Relaxed structures: Ti2Ni3Si4

Films of Ti2Ni3Si4 with (110) faces were cut to different thicknesses. Each has the bulk's composition, and bare surfaces. Indices refer to the conventional cell of the ordered crystal (Cmce). The in-plane lattice was held at the bulk's, and all atoms relaxed.

Ti2Ni3Si4 (Cmce), relaxed in PBEsol:
{"group": "Cmce", "cell": {"a": 5.019, "b": 13.302, "c": 6.65}, "sites": [["Ni", "4a", 0, 0, 0], ["Ni", "8e", 0.25, 0.2321, 0.25], ["Si", "8e", 0.25, 0.0622, 0.25], ["Si", "8f", 0, 0.1783, 0.9745], ["Ti", "8f", 0, 0.0992, 0.5984]]}

Ti2Ni3Si4 (Cmce), relaxed in r2SCAN+rVV10:
{"group": "Cmce", "cell": {"a": 5.019, "b": 13.322, "c": 6.643}, "sites": [["Ni", "4a", 0, 0, 0], ["Ni", "8e", 0.25, 0.2327, 0.25], ["Si", "8e", 0.25, 0.0631, 0.25], ["Si", "8f", 0, 0.178, 0.9756], ["Ti", "8f", 0, 0.0989, 0.599]]}

The (110) surface of Ti2Ni3Si4 (Cmce), 4.7 Å film, relaxed in r2SCAN:
18
Lattice="6.6519 0 0 0 7.1344 0 0 0 17.1117" pbc="T T F"
Si 5.101 0.321 6.698
Si 3.446 3.862 6.703
Ti 5.795 4.975 7.145
Ni 5.317 2.505 7.34
Ni 3.414 6.209 7.446
Ni 1.423 2.926 7.464
Ti 0.673 0.463 7.857
Si 3.195 1.459 7.864
Si 1.571 5.11 7.919
Si 6.52 3.007 9.248
Si 4.897 6.491 9.192
Ti 3.999 4.003 9.255
Ni 4.748 1.54 9.648
Ni 0.088 5.392 9.665
Ni 1.991 1.962 9.772
Ti 2.469 6.626 9.967
Si 0.12 0.604 10.409
Si 1.775 4.146 10.414

The (110) surface of Ti2Ni3Si4 (Cmce), 4.7 Å film, relaxed in PBEsol:
18
Lattice="6.6498 0 0 0 7.1086 0 0 0 17.1117" pbc="T T F"
Si 5.115 0.302 6.686
Si 3.444 3.831 6.702
Ti 5.797 4.945 7.172
Ni 5.312 2.481 7.347
Ni 3.419 6.173 7.433
Ni 1.412 2.909 7.459
Ti 0.667 0.456 7.875
Si 3.189 1.437 7.864
Si 1.569 5.091 7.932
Si 6.514 3.013 9.248
Ti 3.992 3.994 9.237
Si 4.894 6.468 9.18
Ni 4.737 1.542 9.652
Ni 0.094 5.386 9.678
Ni 1.987 1.969 9.765
Ti 2.473 6.614 9.94
Si 0.119 0.619 10.409
Si 1.79 4.148 10.425

The (110) surface of Ti2Ni3Si4 (Cmce), 4.7 Å film, relaxed in r2SCAN+rVV10:
18
Lattice="6.6423 0 0 0 7.1184 0 0 0 17.1117" pbc="T T F"
Si 5.097 0.315 6.685
Si 3.437 3.846 6.699
Ti 5.794 4.957 7.145
Ni 5.312 2.494 7.344
Ni 3.41 6.192 7.442
Ni 1.412 2.916 7.461
Ti 0.667 0.46 7.863
Si 3.19 1.452 7.86
Si 1.573 5.094 7.932
Ti 3.989 3.996 9.249
Si 4.894 6.481 9.18
Si 6.511 3.004 9.252
Ni 4.733 1.54 9.65
Ni 0.088 5.383 9.67
Ni 1.991 1.963 9.768
Ti 2.472 6.618 9.967
Si 0.116 0.611 10.413
Si 1.776 4.142 10.427

The (110) surface of Ti2Ni3Si4 (Cmce), 7.0 Å film, relaxed in r2SCAN:
27
Lattice="6.6519 0 0 0 7.1344 0 0 0 19.4597" pbc="T T F"
Si 5.143 0.27 6.563
Si 3.429 3.85 6.751
Ti 5.772 4.962 7.101
Ni 5.196 2.416 7.299
Ni 1.483 2.852 7.433
Ni 3.371 6.168 7.359
Si 3.174 1.359 7.829
Ti 0.638 0.382 7.96
Si 1.562 5.072 7.988
Si 4.923 6.578 8.949
Si 6.522 3.063 8.962
Ti 4.062 4.102 9.363
Ni 4.713 1.597 9.687
Ni 0 5.356 9.73
Ni 1.939 1.98 9.773
Ti 2.59 6.61 10.097
Si 0.13 0.514 10.498
Si 1.728 4.134 10.511
Ti 6.014 3.195 11.5
Si 5.09 5.639 11.472
Si 3.478 2.218 11.631
Ni 5.169 0.725 12.026
Ni 3.281 4.543 12.101
Ni 1.456 1.162 12.161
Ti 0.88 5.749 12.358
Si 3.223 6.861 12.709
Si 1.509 3.307 12.897

The (110) surface of Ti2Ni3Si4 (Cmce), 7.0 Å film, relaxed in PBEsol:
27
Lattice="6.6498 0 0 0 7.1086 0 0 0 19.4597" pbc="T T F"
Si 5.15 0.257 6.562
Si 3.433 3.829 6.767
Ti 5.777 4.934 7.118
Ni 5.194 2.399 7.306
Ni 1.468 2.842 7.434
Ni 3.371 6.141 7.359
Si 3.163 1.351 7.834
Ti 0.632 0.383 7.963
Si 1.557 5.059 7.995
Si 4.918 6.544 8.949
Si 6.511 3.041 8.976
Ti 4.059 4.082 9.369
Ni 4.703 1.585 9.689
Ni 0 5.336 9.73
Ni 1.947 1.98 9.77
Ti 2.59 6.59 10.091
Si 0.139 0.523 10.484
Si 1.732 4.129 10.511
Ti 6.018 3.181 11.497
Si 5.092 5.614 11.464
Si 3.487 2.213 11.626
Ni 5.182 0.722 12.026
Ni 3.279 4.532 12.101
Ni 1.456 1.165 12.154
Ti 0.873 5.739 12.342
Si 3.217 6.844 12.692
Si 1.5 3.307 12.897

The (110) surface of Ti2Ni3Si4 (Cmce), 7.0 Å film, relaxed in r2SCAN+rVV10:
27
Lattice="6.6423 0 0 0 7.1184 0 0 0 19.4597" pbc="T T F"
Si 5.139 0.265 6.557
Si 3.424 3.833 6.752
Ti 5.77 4.944 7.103
Ni 5.195 2.406 7.304
Ni 1.475 2.841 7.435
Ni 3.368 6.151 7.361
Si 3.171 1.354 7.829
Ti 0.64 0.379 7.957
Si 1.564 5.056 7.997
Si 4.917 6.564 8.946
Si 6.513 3.052 8.97
Ti 4.054 4.091 9.363
Ni 4.703 1.593 9.689
Ni 0 5.344 9.73
Ni 1.94 1.976 9.77
Ti 2.588 6.597 10.097
Si 0.129 0.517 10.49
Si 1.725 4.124 10.514
Ti 6.003 3.19 11.503
Si 5.079 5.631 11.463
Si 3.471 2.215 11.63
Ni 5.167 0.728 12.025
Ni 3.274 4.537 12.099
Ni 1.447 1.163 12.155
Ti 0.872 5.743 12.357
Si 3.219 6.854 12.707
Si 1.503 3.304 12.902

The (110) surface of Ti2Ni3Si4 (Cmce), 9.4 Å film, relaxed in r2SCAN:
36
Lattice="6.6519 0 0 0 7.1344 0 0 0 21.8077" pbc="T T F"
Si 5.142 0.223 6.502
Si 3.422 3.793 6.731
Ti 5.789 4.906 7.089
Ni 5.206 2.374 7.294
Ni 3.369 6.121 7.345
Ni 1.468 2.813 7.418
Si 3.182 1.319 7.794
Ti 0.644 0.34 7.917
Si 1.575 5.023 7.987
Si 4.936 6.555 8.87
Si 6.522 3.015 8.992
Ti 4.063 4.074 9.36
Ni 4.795 1.537 9.663
Ni 1.933 1.951 9.729
Ni 0.014 5.326 9.7
Ti 2.624 6.551 10.143
Si 0.16 0.5 10.437
Si 1.698 4.103 10.533
Si 5.024 5.719 11.275
Si 3.486 2.188 11.371
Ti 5.95 3.271 11.665
Ni 5.259 0.737 12.079
Ni 1.469 1.151 12.145
Ni 3.34 4.496 12.108
Ti 0.737 5.748 12.448
Si 3.196 6.807 12.816
Si 1.61 3.268 12.938
Si 4.901 4.799 13.821
Ti 3.97 2.348 13.891
Si 6.508 1.369 14.014
Ni 4.794 7.009 14.39
Ni 1.88 0.314 14.513
Ni 0.043 3.701 14.463
Ti 2.463 4.917 14.719
Si 0.096 6.029 15.076
Si 1.816 2.464 15.305

The (110) surface of Ti2Ni3Si4 (Cmce), 9.4 Å film, relaxed in PBEsol:
36
Lattice="6.6498 0 0 0 7.1086 0 0 0 21.8077" pbc="T T F"
Si 5.149 0.215 6.506
Si 3.426 3.775 6.746
Ti 5.793 4.881 7.107
Ni 5.205 2.36 7.303
Ni 3.369 6.096 7.348
Ni 1.456 2.805 7.425
Si 3.172 1.312 7.807
Ti 0.636 0.343 7.925
Si 1.57 5.015 7.996
Si 4.931 6.519 8.872
Si 6.512 3 9.007
Ti 4.056 4.054 9.363
Ni 4.795 1.524 9.665
Ni 1.939 1.949 9.73
Ni 0.015 5.307 9.704
Ti 2.627 6.531 10.143
Si 0.17 0.504 10.435
Si 1.702 4.096 10.536
Si 5.027 5.69 11.272
Si 3.495 2.174 11.373
Ti 5.952 3.256 11.665
Ni 5.264 0.729 12.078
Ni 1.47 1.154 12.143
Ni 3.34 4.48 12.104
Ti 0.731 5.733 12.445
Si 3.187 6.787 12.801
Si 1.606 3.268 12.936
Si 4.894 4.772 13.812
Ti 3.961 2.335 13.883
Si 6.497 1.366 14.001
Ni 4.781 6.981 14.383
Ni 1.88 0.318 14.504
Ni 0.044 3.691 14.46
Ti 2.468 4.906 14.701
Si 0.101 6.011 15.062
Si 1.824 2.463 15.302

The (110) surface of Ti2Ni3Si4 (Cmce), 9.4 Å film, relaxed in r2SCAN+rVV10:
36
Lattice="6.6423 0 0 0 7.1184 0 0 0 21.8077" pbc="T T F"
Si 5.137 0.218 6.5
Si 3.416 3.777 6.734
Ti 5.786 4.887 7.093
Ni 5.204 2.364 7.302
Ni 3.365 6.103 7.348
Ni 1.46 2.802 7.422
Si 3.178 1.313 7.798
Ti 0.643 0.337 7.918
Si 1.575 5.007 7.999
Si 4.929 6.539 8.869
Si 6.512 3.005 9.002
Ti 4.054 4.063 9.361
Ni 4.784 1.531 9.667
Ni 1.933 1.944 9.73
Ni 0.013 5.313 9.703
Ti 2.62 6.537 10.142
Si 0.158 0.5 10.435
Si 1.695 4.092 10.536
Si 5.016 5.708 11.271
Si 3.479 2.182 11.373
Ti 5.942 3.263 11.666
Ni 5.254 0.737 12.078
Ni 1.462 1.15 12.141
Ni 3.334 4.487 12.104
Ti 0.733 5.737 12.446
Si 3.19 6.795 12.806
Si 1.608 3.262 12.939
Si 4.896 4.793 13.809
Ti 3.964 2.344 13.89
Si 6.499 1.368 14.01
Ni 4.781 6.998 14.385
Ni 1.882 0.318 14.506
Ni 0.043 3.697 14.46
Ti 2.464 4.913 14.715
Si 0.095 6.023 15.074
Si 1.816 2.463 15.308
